Relaxed structures: Pm-3m CsPbCl3(110) on Cmc21 BaMgF4(010)

1 cell of CsPbCl3(110) on 2 of BaMgF4(010), with [001] along [001]; the film is strained by +3.3% and +2.5% in the plane and −2.9% along its normal. The learned potential PET-MAD placed the film on the substrate, for up to three pairs of terminations. DFT then relaxed up to 6 Å on each side of the interface, with the rest of the substrate held and the rest of the film rigid, and the same atoms of each slab alone.

The interface (12 Ba, 15 Cl, 5 Cs, 48 F, 12 Mg and 5 Pb atoms), relaxed in r2SCAN+rVV10:
97
Lattice="0 5.7646 0 -8.217 0 0 0 0 53.76" pbc="T T F"
F -6.163 4.315 7.38
F -2.054 4.315 7.38
F -6.163 1.431 7.755
F -2.054 1.431 7.755
Ba -4.111 2.891 8.244
Ba -0.003 2.891 8.244
Mg -6.162 5.606 8.821
Mg -2.054 5.606 8.821
F -4.109 5.572 8.992
F 0 5.572 8.992
F -6.163 3.886 9.902
F -2.055 3.886 9.902
F -6.163 0.961 10.453
F -2.054 0.961 10.453
F -8.216 2.664 11.282
F -4.108 2.664 11.282
Mg -6.161 2.69 11.425
Mg -2.053 2.69 11.425
Ba -4.109 5.752 12.253
Ba 0 5.752 12.253
F -6.163 4.199 12.611
F -2.054 4.199 12.611
F -6.163 1.515 12.979
F -2.054 1.515 12.979
F -4.109 4.397 14.501
F 0 4.397 14.501
F -4.109 1.317 14.87
F 0 1.317 14.87
Ba -6.163 2.869 15.228
Ba -2.054 2.869 15.228
Mg -4.109 5.569 16.054
Mg 0 5.569 16.054
F -6.163 5.54 16.178
F -2.054 5.54 16.178
F -4.109 3.819 16.984
F 0 3.819 16.984
F -4.109 0.937 17.619
F 0 0.937 17.619
F -6.163 2.657 18.425
F -2.054 2.657 18.425
Mg -4.109 2.687 18.549
Mg 0 2.687 18.549
Ba -6.163 5.752 19.375
Ba -2.054 5.752 19.375
F -4.109 4.199 19.734
F 0 4.199 19.734
F -4.109 1.515 20.102
F 0 1.515 20.102
F -6.163 4.397 21.624
F -2.054 4.397 21.624
F -6.163 1.317 21.992
F -2.054 1.317 21.992
Ba -8.212 2.864 22.369
Ba -4.114 2.867 22.362
Mg -6.16 5.569 23.186
Mg -2.059 5.573 23.174
F -0.002 5.534 23.326
F -4.109 5.559 23.318
F -6.154 3.812 24.122
F -2.064 3.832 24.122
F -6.185 0.981 24.732
F -2.041 0.97 24.734
F -4.107 2.638 25.596
F -0.003 2.724 25.552
Mg -2.039 2.712 25.716
Mg -6.179 2.708 25.771
Ba -4.11 0.071 26.436
Ba -0.011 5.693 26.394
F -6.088 4.323 26.784
F -2.16 4.273 26.826
F -6.206 1.444 27.267
F -1.989 1.545 27.258
Cl -0.005 3.718 28.955
Pb -2.564 3.129 29.463
Cl -3.315 0.104 29.664
Cs -6.682 0.708 30.23
Cl -5.15 3.351 31.664
Cl -1.521 2.893 31.952
Cl -7.265 0.282 33.589
Cs -3.156 0.282 33.589
Pb -7.265 3.165 33.589
Cl -5.21 3.165 35.521
Cl -1.102 3.165 35.521
Cs -7.265 0.282 37.453
Cl -3.156 0.282 37.453
Pb -3.156 3.165 37.453
Cl -5.21 3.165 39.384
Cl -1.102 3.165 39.384
Cl -7.265 0.282 41.316
Cs -3.156 0.282 41.316
Pb -7.265 3.165 41.316
Cl -1.59 3.158 42.875
Cl -5.457 3.165 43.495
Cs -7.348 0.287 44.858
Cl -2.834 0.28 44.897
Pb -2.804 3.169 45.253
Cl -0.397 3.167 46.37

The strained slab of Pm-3m CsPbCl3(110) alone (15 Cl, 5 Cs and 5 Pb atoms), relaxed in r2SCAN+rVV10:
25
Lattice="0 5.7646 0 -8.217 0 0 0 0 32" pbc="T T F"
Cl -0.46 3.196 7.076
Pb -2.859 3.189 8.212
Cs -7.419 0.307 8.597
Cl -2.881 0.29 8.563
Cl -5.517 3.185 9.952
Cl -1.632 3.164 10.584
Cl -7.308 0.299 12.143
Cs -3.199 0.299 12.143
Pb -7.308 3.182 12.143
Cl -5.253 3.182 14.075
Cl -1.145 3.182 14.075
Cs -7.308 0.299 16.006
Cl -3.199 0.299 16.006
Pb -3.199 3.182 16.006
Cl -5.253 3.182 17.938
Cl -1.145 3.182 17.938
Cl -7.308 0.299 19.869
Cs -3.199 0.299 19.869
Pb -7.308 3.182 19.869
Cl -1.633 3.174 21.428
Cl -5.5 3.182 22.049
Cs -7.391 0.303 23.412
Cl -2.877 0.297 23.451
Pb -2.847 3.186 23.806
Cl -0.44 3.183 24.924
